Relaxed surfaces of Fe3B (I-4)

Miller indices refer to the conventional cell with roughly a = 8.6 Å, c = 4.2 Å. A slab's termination, or an adsorbate's site, needn't be the most stable one. Unless it was free, the lattice is the bulk crystal's, which may come from another functional.

A (110) slab with N added as an adsorbate (B16Fe48N, net moment 119.7 μB), relaxed in r2SCAN with the first 32 atoms held:
65
Lattice="2.1336 6.0848 0 -8.5346 0 0 0 0 25.0678" pbc="T T F"
Fe -4.323 2.849 5.863
Fe -0.056 2.849 5.863
Fe -3.238 5.149 6.034
Fe 1.029 5.149 6.034
Fe -7.377 0.66 6.269
Fe -3.109 0.66 6.269
B -5.373 4.628 6.282
B -1.106 4.628 6.282
B -5.266 1.092 6.611
B -0.999 1.092 6.611
Fe -6.435 2.924 6.987
Fe -2.167 2.924 6.987
Fe -4.269 4.187 8.146
Fe -0.002 4.187 8.146
Fe -6.366 5.443 8.102
Fe -2.099 5.443 8.102
Fe -4.255 1.881 8.348
Fe 0.012 1.881 8.348
Fe -6.349 0.619 8.427
Fe -2.081 0.619 8.427
Fe -6.412 3.127 9.365
Fe -2.145 3.127 9.365
B -5.266 5.012 9.833
B -0.998 5.012 9.833
B -5.409 1.451 10.214
B -1.142 1.451 10.214
Fe -3.153 5.337 10.335
Fe 1.114 5.337 10.335
Fe -7.531 0.961 10.55
Fe -3.264 0.961 10.55
Fe -4.325 3.219 10.684
Fe -0.058 3.219 10.684
Fe -6.459 2.871 11.894
Fe -2.191 2.872 11.877
Fe -5.395 5.129 12.024
Fe -1.129 5.126 12.021
Fe -5.305 0.747 12.237
Fe -1.01 0.749 12.236
B -3.281 4.642 12.356
B 1 4.637 12.36
B -3.132 1.084 12.699
B -7.412 1.069 12.752
Fe -4.283 2.962 13.195
Fe -0.01 2.957 13.195
Fe 0.063 5.481 14.137
Fe -6.383 4.211 14.246
Fe -2.136 4.213 14.202
Fe -4.239 5.471 14.173
Fe -4.218 0.632 14.406
Fe -6.385 1.897 14.431
Fe -2.143 1.912 14.382
Fe 0.033 0.656 14.524
Fe -0.063 3.192 15.544
Fe -4.297 3.158 15.574
B -3.136 4.97 15.958
B 1.131 4.982 15.966
B -3.244 1.437 16.226
Fe -1.013 5.385 16.276
B -7.727 1.523 16.418
Fe -5.265 0.88 16.53
Fe -1.223 0.884 16.509
Fe -5.242 5.411 16.453
Fe -6.452 3.217 16.718
Fe -2.199 3.207 16.709
N -6.806 1.304 17.451

A (110) slab with N added as an adsorbate (B16Fe48N, net moment 119.5 μB), relaxed in r2SCAN with the first 32 atoms held:
65
Lattice="2.1336 6.0848 0 -8.5346 0 0 0 0 25.0678" pbc="T T F"
Fe -4.323 2.849 5.863
Fe -0.056 2.849 5.863
Fe -3.238 5.149 6.034
Fe 1.029 5.149 6.034
Fe -7.377 0.66 6.269
Fe -3.109 0.66 6.269
B -5.373 4.628 6.282
B -1.106 4.628 6.282
B -5.266 1.092 6.611
B -0.999 1.092 6.611
Fe -6.435 2.924 6.987
Fe -2.167 2.924 6.987
Fe -4.269 4.187 8.146
Fe -0.002 4.187 8.146
Fe -6.366 5.443 8.102
Fe -2.099 5.443 8.102
Fe -4.255 1.881 8.348
Fe 0.012 1.881 8.348
Fe -6.349 0.619 8.427
Fe -2.081 0.619 8.427
Fe -6.412 3.127 9.365
Fe -2.145 3.127 9.365
B -5.266 5.012 9.833
B -0.998 5.012 9.833
B -5.409 1.451 10.214
B -1.142 1.451 10.214
Fe -3.153 5.337 10.335
Fe 1.114 5.337 10.335
Fe -7.531 0.961 10.55
Fe -3.264 0.961 10.55
Fe -4.325 3.219 10.684
Fe -0.058 3.219 10.684
Fe -6.458 2.871 11.883
Fe -2.19 2.873 11.887
Fe -5.388 5.128 12.036
Fe -1.136 5.126 12.029
Fe -5.295 0.749 12.238
Fe -1.015 0.749 12.222
B 0.993 4.634 12.348
B -3.278 4.639 12.363
B -7.392 1.077 12.729
B -3.127 1.075 12.719
Fe -4.28 2.95 13.191
Fe -0.01 2.957 13.204
Fe 0.069 5.468 14.127
Fe -6.398 4.188 14.223
Fe -2.12 4.198 14.237
Fe -4.227 5.45 14.193
Fe -4.221 0.614 14.436
Fe 0.047 0.646 14.446
Fe -6.387 1.88 14.425
Fe -2.127 1.89 14.402
Fe -4.339 3.068 15.561
Fe -0.034 3.162 15.578
B -3.295 4.873 16.021
B 1.135 4.974 15.974
B -3.209 1.448 16.219
B -7.484 1.427 16.265
Fe -5.36 5.394 16.349
Fe -0.941 5.47 16.355
Fe -1.089 0.958 16.492
Fe -5.337 0.88 16.605
Fe -6.461 3.193 16.716
Fe -2.206 3.21 16.737
N -2.577 5.104 17.247

A (110) slab with O added as an adsorbate (B16Fe48O, net moment 119.6 μB), relaxed in r2SCAN with the first 32 atoms held:
65
Lattice="2.1336 6.0848 0 -8.5346 0 0 0 0 25.0678" pbc="T T F"
Fe -4.323 2.849 5.863
Fe -0.056 2.849 5.863
Fe -3.238 5.149 6.034
Fe 1.029 5.149 6.034
Fe -7.377 0.66 6.269
Fe -3.109 0.66 6.269
B -5.373 4.628 6.282
B -1.106 4.628 6.282
B -5.266 1.092 6.611
B -0.999 1.092 6.611
Fe -6.435 2.924 6.987
Fe -2.167 2.924 6.987
Fe -4.269 4.187 8.146
Fe -0.002 4.187 8.146
Fe -6.366 5.443 8.102
Fe -2.099 5.443 8.102
Fe -4.255 1.881 8.348
Fe 0.012 1.881 8.348
Fe -6.349 0.619 8.427
Fe -2.081 0.619 8.427
Fe -6.412 3.127 9.365
Fe -2.145 3.127 9.365
B -5.266 5.012 9.833
B -0.998 5.012 9.833
B -5.409 1.451 10.214
B -1.142 1.451 10.214
Fe -3.153 5.337 10.335
Fe 1.114 5.337 10.335
Fe -7.531 0.961 10.55
Fe -3.264 0.961 10.55
Fe -4.325 3.219 10.684
Fe -0.058 3.219 10.684
Fe -6.455 2.864 11.878
Fe -2.193 2.864 11.89
Fe -5.396 5.122 12.018
Fe -1.127 5.127 12.018
Fe -5.276 0.745 12.238
Fe -1.03 0.747 12.234
B 0.987 4.634 12.349
B -3.272 4.633 12.353
B -7.406 1.075 12.71
B -3.137 1.064 12.755
Fe -4.274 2.952 13.204
Fe -0.015 2.96 13.188
Fe -4.208 5.486 14.135
Fe -6.391 4.215 14.197
Fe -2.127 4.211 14.223
Fe 0.04 5.478 14.154
Fe 0.044 0.643 14.438
Fe -6.412 1.911 14.382
Fe -4.221 0.672 14.532
Fe -2.12 1.902 14.452
Fe -0.008 3.174 15.549
Fe -4.326 3.169 15.576
B -3.152 4.999 15.938
B 1.149 5.002 15.942
B -7.501 1.46 16.238
Fe -5.275 5.425 16.294
Fe -0.988 5.383 16.349
Fe -5.444 0.903 16.481
Fe -1.001 0.923 16.549
B -3.486 1.543 16.668
Fe -6.459 3.237 16.701
Fe -2.166 3.29 16.676
O -2.507 1.553 17.635
